Relaxed surfaces of PtCu6O8 (Immm)

Miller indices refer to the conventional cell with roughly a = 5.7 Å, b = 5.9 Å, c = 10.2 Å. A slab's termination, or an adsorbate's site, needn't be the most stable one. Unless it was free, the lattice is the bulk crystal's, which may come from another functional.

A (100) slab (24 Cu, 32 O and 4 Pt atoms, net moment 0.8 μB), relaxed in r2SCAN:
60
Lattice="6.0134 0 0 0 10.2141 0 0 0 25.5531" pbc="T T F"
Cu 3.112 1.157 8.432
Cu 3.112 9.057 8.432
O 1.358 1.351 8.561
O 4.865 1.351 8.562
O 1.572 3.885 8.63
O 4.652 3.885 8.631
O 1.572 6.329 8.63
O 4.652 6.329 8.631
O 1.358 8.863 8.561
O 4.865 8.863 8.562
Cu 0.105 0 8.665
Cu 0.105 5.107 8.691
Pt 3.112 5.107 8.712
Cu 1.543 2.604 9.938
Cu 4.68 2.604 9.939
Cu 1.543 7.61 9.938
Cu 4.68 7.61 9.939
Cu 3.111 0 11.309
Pt 0.104 0 11.397
O 1.625 1.298 11.359
O 4.598 1.298 11.36
O 1.76 3.763 11.377
O 4.463 3.763 11.378
Cu 3.112 5.107 11.358
O 1.76 6.451 11.377
O 4.463 6.451 11.378
O 1.625 8.917 11.359
O 4.598 8.917 11.36
Cu 1.608 2.554 12.776
Cu 4.615 2.553 12.777
Cu 1.608 7.661 12.776
Cu 4.615 7.661 12.777
Cu 0.105 0 14.195
O 1.456 1.344 14.175
O 4.767 1.344 14.176
O 1.591 3.81 14.193
O 4.631 3.81 14.194
Cu 0.104 5.107 14.244
Pt 3.111 5.107 14.156
O 1.591 6.405 14.193
O 4.631 6.405 14.194
O 1.456 8.87 14.175
O 4.767 8.87 14.176
Cu 1.673 2.503 15.614
Cu 4.55 2.503 15.615
Cu 1.673 7.711 15.614
Cu 4.55 7.711 15.615
Pt 0.105 0 16.841
Cu 3.112 0 16.862
O 1.645 1.222 16.922
O 4.579 1.222 16.923
Cu 3.112 5.107 16.888
O 1.645 8.992 16.922
O 4.579 8.992 16.923
O 1.859 3.756 16.991
O 4.365 3.756 16.992
O 1.859 6.458 16.991
O 4.365 6.458 16.992
Cu 0.105 3.95 17.121
Cu 0.105 6.264 17.121

A (100) slab (24 Cu, 32 O and 4 Pt atoms, net moment 0.8 μB), relaxed in r2SCAN with the first 30 atoms held:
60
Lattice="6.0134 0 0 0 10.2141 0 0 0 24.1365" pbc="T T F"
Cu 0 0 9.943
O 1.326 1.334 9.943
O 4.687 1.334 9.943
O 1.462 3.833 9.943
O 4.552 3.833 9.943
Cu 0 5.107 9.943
Pt 3.007 5.107 9.943
O 1.462 6.381 9.943
O 4.552 6.381 9.943
O 1.326 8.88 9.943
O 4.687 8.88 9.943
Cu 1.503 2.554 11.36
Cu 4.51 2.554 11.36
Cu 1.503 7.661 11.36
Cu 4.51 7.661 11.36
Pt 0 0 12.777
Cu 3.007 0 12.777
O 1.545 1.274 12.777
O 4.468 1.274 12.777
O 1.68 3.773 12.777
O 4.333 3.773 12.777
Cu 3.007 5.107 12.777
O 1.68 6.441 12.777
O 4.333 6.441 12.777
O 1.545 8.94 12.777
O 4.468 8.94 12.777
Cu 1.503 2.554 14.193
Cu 4.51 2.554 14.193
Cu 1.503 7.661 14.193
Cu 4.51 7.661 14.193
O 1.538 1.241 7.233
O 4.475 1.241 7.233
O 1.538 8.973 7.233
O 4.475 8.973 7.233
Pt 0 0 7.308
Cu 3.007 0 7.329
O 1.676 3.869 7.294
O 4.337 3.869 7.294
Cu 3.007 5.107 7.338
O 1.676 6.345 7.294
O 4.337 6.345 7.294
Cu 1.508 2.548 8.514
Cu 4.505 2.548 8.514
Cu 1.508 7.666 8.514
Cu 4.505 7.666 8.514
Cu 0 0 15.511
O 1.344 1.248 15.542
O 4.67 1.248 15.542
Cu 0 5.107 15.527
O 1.344 8.966 15.542
O 4.67 8.966 15.542
O 1.436 3.866 15.623
O 4.577 3.866 15.623
Pt 3.007 5.107 15.644
O 1.436 6.348 15.623
O 4.577 6.348 15.623
Cu 1.804 2.424 16.855
Cu 4.21 2.424 16.855
Cu 1.804 7.79 16.855
Cu 4.21 7.79 16.855

A (110) slab (18 Cu, 24 O and 3 Pt atoms, net moment 6.8 μB), relaxed in r2SCAN with the first 19 atoms held:
45
Lattice="6.5688 0 0 -1.3723 6.4239 0 0 0 26.4994" pbc="T T F"
O 5.48 4.748 11.141
O 3.499 6.351 11.141
O 2.866 1.422 11.234
O 0.792 3.1 11.234
Cu 1.222 1.511 12.144
Cu 4.506 1.511 12.144
Cu 0.536 4.723 12.144
Cu 3.82 4.723 12.144
O 6.147 1.599 13.053
O 4.142 3.094 13.146
O 2.161 4.697 13.146
O 0.28 6.345 13.053
Pt 2.444 3.021 14.206
Cu 5.729 3.021 14.206
Cu 1.758 6.233 14.206
O 2.727 1.346 15.265
O 0.746 2.948 15.265
O 5.31 4.444 15.358
O 3.236 6.121 15.358
O 5.387 4.508 7.424
O 3.283 6.21 7.424
Cu 4.595 1.351 8.227
Cu 3.767 4.656 8.208
Cu 0.362 4.776 8.227
O 1.705 0.033 9.101
O -0.324 1.674 9.101
O 4.046 3 9.11
O 2.088 4.583 9.11
Pt 0.026 0.032 10.093
Cu 2.423 2.996 10.141
Cu 5.758 3.141 10.107
Cu 1.869 6.287 10.107
Cu 3.651 4.513 16.229
Cu 1.08 1.335 16.293
Cu 4.379 1.317 16.282
Cu 0.373 4.558 16.282
O 4.003 2.924 17.128
O 2.023 4.525 17.128
O 6.022 1.376 17.33
O 0.088 6.177 17.33
Cu 5.532 2.992 18.235
Cu 1.77 6.035 18.235
Pt 4.925 6.088 18.405
O 5.503 4.485 19.184
O 3.236 6.318 19.184
